Relaxed structures: P3221 SiO2(10-10) on Pnma LaRhO3(110)

2 cells of SiO2(10-10) on 1 of LaRhO3(110), with [0001] along [001]; the film is strained by +2.4% and −0.1% in the plane and −0.6% along its normal. The learned potential PET-MAD placed the film on the substrate, for up to three pairs of terminations. DFT then relaxed up to 6 Å on each side of the interface, with the rest of the substrate held and the rest of the film rigid, and the same atoms of each slab alone.

The interface (20 La, 120 O, 20 Rh and 30 Si atoms), relaxed in r2SCAN+rVV10:
190
Lattice="5.5137 0 0 0 9.7387 0 0 0 57.6" pbc="T T F"
O 1.539 5.68 6.894
Rh 0.21 6.913 6.891
O 0.368 8.795 7.059
La 5.509 3.323 7.279
O 4.051 1.091 7.5
O 1.341 1.518 7.487
O 3.324 3.775 7.54
La 2.811 8.91 7.678
O 4.046 6.736 7.779
Rh 0.072 0.422 8.517
Rh 2.7 5.397 8.492
O 1.062 4.32 9.173
La 2.741 2.343 9.369
O 2.105 7.171 9.472
O 1.748 0.129 9.701
O 5.099 2.085 9.686
O 4.41 8.938 9.729
La 5.365 6.788 9.96
O 3.853 4.762 10.136
Rh 0.015 3.713 10.841
Rh 2.739 8.556 10.842
O 1.68 2.713 11.531
La 0.083 0.633 11.713
O 0.537 5.375 11.888
O 3.834 7.25 11.995
O 1.078 8.216 11.993
O 3.294 0.352 12.1
La 2.84 5.094 12.275
O 4.436 3.012 12.453
Rh 2.757 2.023 13.151
Rh 0 6.893 13.151
O 1.078 1.034 13.849
La 2.674 8.691 14.028
O 2.22 3.695 14.203
O 4.436 5.569 14.31
O 1.679 6.535 14.308
O 4.977 8.41 14.415
La 5.431 3.414 14.59
O 3.834 1.332 14.768
Rh 0 0.343 15.466
Rh 2.757 5.212 15.466
O 1.679 9.093 16.164
La 0.083 7.011 16.343
O 0.537 2.014 16.518
O 3.834 3.889 16.624
O 1.078 4.855 16.623
O 3.294 6.73 16.73
La 2.84 1.734 16.905
O 4.436 9.39 17.083
Rh 0 3.532 17.781
Rh 2.757 8.401 17.781
O 1.078 7.412 18.479
La 2.674 5.33 18.657
O 2.22 0.334 18.833
O 4.436 2.209 18.939
O 1.679 3.175 18.938
O 4.977 5.05 19.044
La 5.431 0.053 19.22
O 3.834 7.71 19.398
Rh 2.757 1.852 20.096
Rh 0 6.721 20.096
O 1.679 5.732 20.794
La 0.083 3.65 20.972
O 0.537 8.392 21.148
O 3.834 0.529 21.254
O 1.078 1.495 21.253
O 3.294 3.369 21.359
La 2.84 8.112 21.534
O 4.436 6.03 21.713
Rh 0 0.172 22.411
Rh 2.757 5.041 22.411
O 1.078 4.052 23.109
La 2.674 1.97 23.287
O 2.22 6.712 23.462
O 4.436 8.587 23.569
O 1.679 9.553 23.567
O 4.982 1.636 23.713
La 5.437 6.438 23.827
O 3.834 4.3 23.98
Rh 5.493 3.336 24.707
Rh 2.741 8.256 24.759
O 1.649 2.365 25.358
La 5.438 0.168 25.746
O 3.935 6.908 25.73
O 1.044 7.817 25.747
O 0.403 4.993 25.807
La 2.771 4.894 26.035
O 4.358 2.649 26.249
O 3.084 9.719 26.152
Rh 2.585 1.81 27.005
Rh 5.462 6.649 27.068
O 0.955 0.985 27.718
O 4.97 8.282 27.825
O 2.174 3.524 27.856
O 1.731 6.387 27.979
O 4.302 5.331 28.057
La 5.437 3.125 28.256
La 2.353 8.717 28.375
O 3.405 1.356 29.042
Rh 2.678 5.197 29.215
O 0.917 4.513 30.083
O 0.986 9.04 30.127
O 4.146 3.398 30.52
Si 3.498 1.826 30.6
O 3.975 8.126 30.58
Si 3.38 6.615 30.869
Si 5.251 9.089 31.091
Si 5.332 4.401 31.228
O 4.587 0.844 31.298
O 2.176 1.943 31.555
O 4.568 5.768 31.619
O 2.076 6.729 31.814
O 0.387 3.677 32.543
O 0.234 8.562 32.56
Si 1.612 2.676 32.913
Si 1.506 7.656 32.998
O 2.853 3.532 33.508
O 2.767 8.529 33.516
O 0.983 1.699 34.045
O 1.002 6.622 34.127
O 4.114 0.701 34.675
O 4.12 5.556 34.663
Si 3.468 4.099 34.895
Si 3.468 8.981 34.898
Si 5.302 1.669 35.175
Si 5.302 6.538 35.175
O 4.65 3.126 35.409
O 4.65 7.995 35.409
O 2.269 4.155 35.983
O 2.269 9.025 35.983
O 0.43 1.141 36.558
O 0.43 6.01 36.558
Si 1.628 0.217 37.133
Si 1.628 5.086 37.133
O 2.825 1.14 37.709
O 2.825 6.01 37.709
O 0.989 4.154 38.285
O 0.989 9.023 38.285
O 4.116 3.128 38.858
O 4.116 7.997 38.858
Si 3.467 1.669 39.092
Si 3.467 6.539 39.092
Si 5.302 4.103 39.37
Si 5.302 8.973 39.37
O 4.65 0.691 39.604
O 4.65 5.56 39.604
O 2.269 1.721 40.178
O 2.269 6.59 40.178
O 0.43 3.575 40.753
O 0.43 8.444 40.753
Si 1.628 2.652 41.329
Si 1.628 7.521 41.329
O 2.825 3.575 41.905
O 2.825 8.444 41.905
O 0.989 1.719 42.48
O 0.989 6.589 42.48
O 4.116 0.693 43.053
O 4.116 5.562 43.053
Si 3.467 4.104 43.287
Si 3.467 8.973 43.287
Si 5.302 1.669 43.565
Si 5.302 6.538 43.565
O 4.65 3.126 43.8
O 4.65 7.995 43.8
O 2.269 4.155 44.373
O 2.269 9.025 44.373
O 0.426 1.135 44.949
O 0.426 6.004 44.949
Si 1.63 0.22 45.521
Si 1.63 5.09 45.521
O 2.814 1.147 46.114
O 2.814 6.016 46.114
O 1.019 4.165 46.694
O 1.019 9.034 46.694
O 4.16 3.108 47.185
O 4.16 7.978 47.185
Si 3.494 1.67 47.476
Si 3.494 6.539 47.476
Si 5.31 4.087 47.752
Si 5.31 8.957 47.752
O 4.639 0.661 47.993
O 4.639 5.53 47.993
O 2.329 1.841 48.597
O 2.329 6.71 48.597
O 0.419 3.521 49.134
O 0.419 8.39 49.134
Si 1.873 3.02 49.603
Si 1.873 7.889 49.603
O 2.696 3.621 50.714
O 2.696 8.491 50.714

The strained slab of P3221 SiO2(10-10) alone (60 O and 30 Si atoms), relaxed in r2SCAN+rVV10:
90
Lattice="5.5137 0 0 0 9.7387 0 0 0 34.56" pbc="T T F"
O 1.169 4.315 6.941
O 1.169 9.238 6.951
O 4.482 2.573 7.247
O 4.511 7.45 7.243
Si 5.473 3.856 7.756
Si 5.481 8.747 7.76
Si 3.627 1.475 7.951
Si 3.653 6.355 7.951
O 4.213 0.05 8.087
O 4.224 4.926 8.077
O 2.35 1.753 8.814
O 2.367 6.634 8.804
O 0.313 3.383 9.319
O 0.325 8.258 9.315
Si 1.599 2.664 9.945
Si 1.606 7.532 9.943
O 2.769 3.615 10.525
O 2.774 8.482 10.527
O 1.02 1.7 11.111
O 1.018 6.568 11.106
O 4.13 0.696 11.647
O 4.13 5.565 11.646
Si 3.467 4.11 11.892
Si 3.468 8.98 11.894
Si 5.309 1.675 12.177
Si 5.309 6.544 12.177
O 4.657 3.132 12.411
O 4.657 8.001 12.411
O 2.275 4.161 12.985
O 2.275 9.031 12.985
O 0.436 1.147 13.56
O 0.436 6.016 13.56
Si 1.635 0.223 14.135
Si 1.635 5.092 14.135
O 2.832 1.147 14.711
O 2.832 6.016 14.711
O 0.996 4.16 15.286
O 0.996 9.03 15.286
O 4.123 3.134 15.86
O 4.123 8.003 15.86
Si 3.473 1.676 16.093
Si 3.473 6.545 16.093
Si 5.309 4.109 16.372
Si 5.309 8.979 16.372
O 4.657 0.697 16.606
O 4.657 5.566 16.606
O 2.275 1.727 17.18
O 2.275 6.596 17.18
O 0.436 3.581 17.755
O 0.436 8.451 17.755
Si 1.635 2.658 18.33
Si 1.635 7.527 18.33
O 2.832 3.581 18.906
O 2.832 8.45 18.906
O 0.996 1.726 19.482
O 0.996 6.595 19.482
O 4.123 0.699 20.055
O 4.123 5.569 20.055
Si 3.473 4.11 20.289
Si 3.473 8.98 20.289
Si 5.309 1.675 20.567
Si 5.309 6.544 20.567
O 4.657 3.132 20.801
O 4.657 8.001 20.801
O 2.275 4.161 21.375
O 2.275 9.031 21.375
O 0.433 1.141 21.951
O 0.433 6.01 21.951
Si 1.637 0.226 22.523
Si 1.637 5.096 22.523
O 2.821 1.153 23.115
O 2.821 6.022 23.115
O 1.026 4.171 23.696
O 1.026 9.04 23.696
O 4.166 3.114 24.187
O 4.166 7.984 24.187
Si 3.5 1.676 24.477
Si 3.5 6.545 24.477
Si 5.316 4.093 24.753
Si 5.316 8.963 24.753
O 4.646 0.667 24.994
O 4.646 5.536 24.994
O 2.335 1.847 25.599
O 2.335 6.716 25.599
O 0.426 3.527 26.136
O 0.426 8.396 26.136
Si 1.879 3.026 26.605
Si 1.879 7.896 26.605
O 2.703 3.627 27.716
O 2.703 8.497 27.716

The interface (20 La, 120 O, 20 Rh and 30 Si atoms), relaxed in r2SCAN+rVV10:
190
Lattice="5.5137 0 0 0 9.7387 0 0 0 57.6" pbc="T T F"
O 1.539 5.68 7.215
Rh 0.21 6.913 7.212
O 0.368 8.795 7.38
La 5.509 3.323 7.601
O 4.051 1.091 7.821
O 1.341 1.518 7.808
O 3.324 3.775 7.861
La 2.811 8.91 7.999
O 4.046 6.736 8.101
Rh 0.072 0.422 8.838
Rh 2.7 5.397 8.813
O 1.062 4.32 9.494
La 2.741 2.343 9.69
O 2.105 7.171 9.793
O 1.748 0.129 10.022
O 5.099 2.085 10.007
O 4.41 8.938 10.05
La 5.365 6.788 10.281
O 3.853 4.762 10.457
Rh 0.015 3.713 11.163
Rh 2.739 8.556 11.164
O 1.68 2.713 11.852
La 0.083 0.633 12.034
O 0.537 5.375 12.209
O 3.834 7.25 12.316
O 1.078 8.216 12.314
O 3.294 0.352 12.421
La 2.84 5.094 12.596
O 4.436 3.012 12.775
Rh 2.757 2.023 13.473
Rh 0 6.893 13.473
O 1.078 1.034 14.171
La 2.674 8.691 14.349
O 2.22 3.695 14.524
O 4.436 5.569 14.631
O 1.679 6.535 14.629
O 4.977 8.41 14.736
La 5.431 3.414 14.911
O 3.834 1.332 15.09
Rh 0 0.343 15.787
Rh 2.757 5.212 15.787
O 1.679 9.093 16.485
La 0.083 7.011 16.664
O 0.537 2.014 16.839
O 3.834 3.889 16.946
O 1.078 4.855 16.944
O 3.294 6.73 17.051
La 2.84 1.734 17.226
O 4.436 9.39 17.404
Rh 0 3.532 18.102
Rh 2.757 8.401 18.102
O 1.078 7.412 18.8
La 2.674 5.33 18.979
O 2.22 0.334 19.154
O 4.436 2.209 19.261
O 1.679 3.175 19.259
O 4.977 5.05 19.366
La 5.431 0.053 19.541
O 3.834 7.71 19.719
Rh 2.757 1.852 20.417
Rh 0 6.721 20.417
O 1.679 5.732 21.115
La 0.083 3.65 21.294
O 0.537 8.392 21.469
O 3.834 0.529 21.575
O 1.078 1.495 21.574
O 3.294 3.369 21.68
La 2.84 8.112 21.855
O 4.436 6.03 22.034
Rh 0 0.172 22.732
Rh 2.757 5.041 22.732
O 1.078 4.052 23.43
La 2.674 1.97 23.608
O 2.22 6.712 23.784
O 4.436 8.587 23.89
O 1.679 9.553 23.889
O 4.997 1.692 23.957
La 5.382 6.394 24.143
O 3.834 4.315 24.346
Rh 0.008 3.331 25.046
Rh 2.732 8.259 25.073
O 1.759 2.499 25.753
O 0.978 7.626 25.89
La 5.478 0.142 26.051
O 3.872 6.939 26.114
La 2.644 5.001 26.27
O 4.553 2.365 26.471
O 0.254 4.838 26.478
O 2.964 9.691 26.549
Rh 2.804 1.874 27.343
Rh 5.456 6.808 27.383
O 5.284 8.592 28.025
O 1.154 1.2 28.147
O 2.977 3.72 28.234
O 1.609 6.615 28.33
La 0.023 3.168 28.412
La 2.137 8.943 28.861
O 4.127 1.267 29.122
O 4.263 6.17 29.119
Rh 2.369 5.341 29.477
O 0.606 4.635 30.245
Si 4.808 0.625 30.463
Si 4.9 5.639 30.527
O 0.55 9.402 30.453
O 3.623 4.716 31.119
O 3.455 9.626 31.1
O 5.282 1.859 31.495
O 5.306 6.734 31.633
O 2.145 2.869 32.203
O 2.182 7.737 32.284
Si 2.815 4.295 32.495
Si 2.788 9.218 32.513
Si 0.922 1.891 32.646
Si 0.976 6.777 32.748
O 1.647 5.319 32.93
O 1.622 0.476 33.005
O 3.958 4.302 33.627
O 3.979 9.172 33.612
O 0.271 2.431 34.027
O 0.301 7.27 34.121
Si 4.636 3.323 34.717
Si 4.631 8.2 34.721
O 3.461 2.381 35.303
O 3.45 7.257 35.299
O 5.298 4.233 35.876
O 5.298 9.103 35.876
O 2.17 0.39 36.449
O 2.17 5.26 36.449
Si 2.82 1.848 36.683
Si 2.82 6.718 36.683
Si 0.984 4.284 36.961
Si 0.984 9.153 36.961
O 1.636 2.827 37.195
O 1.636 7.696 37.195
O 4.018 1.797 37.769
O 4.018 6.667 37.769
O 0.343 4.812 38.344
O 0.343 9.682 38.344
Si 4.659 0.866 38.919
Si 4.659 5.736 38.919
O 3.461 4.812 39.496
O 3.461 9.682 39.496
O 5.298 1.799 40.071
O 5.298 6.668 40.071
O 2.17 2.825 40.644
O 2.17 7.694 40.644
Si 2.82 4.283 40.878
Si 2.82 9.152 40.878
Si 0.984 1.849 41.156
Si 0.984 6.719 41.156
O 1.636 0.392 41.391
O 1.636 5.262 41.391
O 4.018 4.232 41.964
O 4.018 9.101 41.964
O 0.343 2.377 42.54
O 0.343 7.247 42.54
Si 4.659 3.301 43.115
Si 4.659 8.17 43.115
O 3.461 2.377 43.691
O 3.461 7.247 43.691
O 5.298 4.233 44.266
O 5.298 9.103 44.266
O 2.17 0.39 44.839
O 2.17 5.26 44.839
Si 2.82 1.848 45.073
Si 2.82 6.718 45.073
Si 0.978 4.282 45.352
Si 0.978 9.151 45.352
O 1.642 2.828 45.602
O 1.642 7.697 45.602
O 4.037 1.819 46.15
O 4.037 6.688 46.15
O 0.287 4.779 46.723
O 0.287 9.649 46.723
Si 4.638 0.864 47.309
Si 4.638 5.734 47.309
O 3.376 0.143 47.974
O 3.376 5.013 47.974
O 5.404 1.78 48.431
O 5.404 6.65 48.431
O 1.748 3.475 49.173
O 1.748 8.344 49.173
Si 1.171 2.043 49.296
Si 1.171 6.913 49.296
Si 3.002 4.531 49.527
Si 3.002 9.4 49.527
O 2.001 0.946 50.038
O 2.001 5.815 50.038
O 4.176 4.049 50.378
O 4.176 8.918 50.378

The strained slab of P3221 SiO2(10-10) alone (60 O and 30 Si atoms), relaxed in r2SCAN+rVV10:
90
Lattice="5.5137 0 0 0 9.7387 0 0 0 34.56" pbc="T T F"
O 0.426 4.709 7.352
O 0.558 9.285 7.761
Si 4.965 5.406 8.27
Si 5.026 0.418 8.417
O 3.472 0.08 8.636
O 3.465 4.95 8.626
O 5.366 1.779 9.218
O 5.329 6.644 9.24
O 2.197 2.928 9.798
O 2.196 7.779 9.822
Si 2.835 4.389 10.005
Si 2.818 9.245 10.005
Si 1.043 1.942 10.321
Si 1.021 6.801 10.317
O 1.692 0.492 10.611
O 1.674 5.348 10.584
O 4.076 9.182 11.049
O 4.07 4.32 11.062
O 0.363 2.473 11.682
O 0.361 7.333 11.69
Si 4.678 3.401 12.242
Si 4.678 8.268 12.241
O 3.472 2.486 12.818
O 3.468 7.36 12.818
O 5.31 4.337 13.394
O 5.31 9.206 13.394
O 2.182 0.494 13.968
O 2.182 5.363 13.968
Si 2.832 1.952 14.201
Si 2.832 6.821 14.201
Si 0.996 4.388 14.48
Si 0.996 9.257 14.48
O 1.649 2.93 14.714
O 1.649 7.8 14.714
O 4.03 1.901 15.288
O 4.03 6.77 15.288
O 0.355 0.046 15.863
O 0.355 4.916 15.863
Si 4.671 0.97 16.438
Si 4.671 5.839 16.438
O 3.473 0.046 17.014
O 3.473 4.916 17.014
O 5.31 1.902 17.59
O 5.31 6.771 17.59
O 2.182 2.929 18.163
O 2.182 7.798 18.163
Si 2.832 4.387 18.397
Si 2.832 9.256 18.397
Si 0.996 1.953 18.675
Si 0.996 6.822 18.675
O 1.649 0.496 18.909
O 1.649 5.365 18.909
O 4.03 4.336 19.483
O 4.03 9.205 19.483
O 0.355 2.481 20.058
O 0.355 7.35 20.058
Si 4.671 3.405 20.633
Si 4.671 8.274 20.633
O 3.473 2.481 21.209
O 3.473 7.351 21.209
O 5.31 4.337 21.785
O 5.31 9.206 21.785
O 2.182 0.494 22.358
O 2.182 5.363 22.358
Si 2.832 1.952 22.592
Si 2.832 6.821 22.592
Si 0.99 4.385 22.871
Si 0.99 9.255 22.871
O 1.654 2.932 23.121
O 1.654 7.801 23.121
O 4.049 1.922 23.668
O 4.049 6.792 23.668
O 0.299 0.014 24.241
O 0.299 4.883 24.241
Si 4.651 0.968 24.828
Si 4.651 5.837 24.828
O 3.388 0.247 25.493
O 3.388 5.116 25.493
O 5.416 1.884 25.949
O 5.416 6.753 25.949
O 1.76 3.578 26.692
O 1.76 8.448 26.692
Si 1.184 2.147 26.815
Si 1.184 7.016 26.815
Si 3.014 4.635 27.046
Si 3.014 9.504 27.046
O 2.013 1.049 27.556
O 2.013 5.919 27.556
O 4.188 4.152 27.896
O 4.188 9.022 27.896
